Cubic KNaVF6 from first principles

The formula and the starting structure were drawn at random, so another structure may well be more stable.

How was it computed?
Structure relaxed by PBEsol in the program GPAW. Relaxed separately: the machine-learned potential MACE-MPA-0.

Computing times, on virtual CPUs of a shared server
Method | k-points | One run
PBEsol (GPAW) | 7×7×7 | 2.5 min on 2 CPUs
rSCAN (GPAW) | 7×7×7 | 2.9 min on 6 CPUs
MACE-MPA-0 | n/a | under 1 s on 1 CPU
One run is the wall time to compute the 9-atom cell from scratch, at fixed geometry with those k-points, plus any analysis of its bands, orbitals and charges, which differs between methods.

The density of states is a broadened average over interpolated bands, and can be 20% or more from the value at the Fermi level itself. PBEsol often misses the gap of magnetic compounds like this one. Bulk KNaVF6 was computed with parallel spins. At its relaxed geometry under PBEsol, one antiparallel start ends within 15 meV per magnetic atom, so the true order is left open. The k-mesh alone can make changes of about 3% in the density of states, so its trend here is hardly resolved. A review of the runs doubts the band gap and density of states from rSCAN (GPAW), as the run may have ended in a false, metastable or unconverged electronic or spin state.

Where are the atoms?
The crystal is cubic (F-43m). Its primitive cell in fractional coordinates:
a, b, c = 5.817, 5.817, 5.817 Å; α, β, γ = 60°, 60°, 60°
F 0.0248 0.0248 0.4752
F 0.4752 0.0248 0.4752
F 0.4752 0.0248 0.0248
F 0.0248 0.4752 0.0248
F 0.4752 0.4752 0.0248
F 0.0248 0.4752 0.4752
Na 0.75 0.75 0.75
K 0.5 0.5 0.5
V 0.25 0.25 0.25

What is known of its stability?
At 0 K, MACE-MPA-0 finds no imaginary vibration in a supercell of 72 atoms.

What does the calculation predict?
Property | PBEsol | MACE-MPA-0
Formation energy (eV/atom) | −2.871 | n/a
Spin moment per atom (μB) | 0.11 | n/a
Volume per atom (Å³) | 15.46 | 16.85
Bulk modulus (GPa) | n/a | 27
Density of states at E_F (states/eV per atom) | 0.82 | n/a

It has no band gap in PBEsol, and the states at the Fermi level are mainly V d.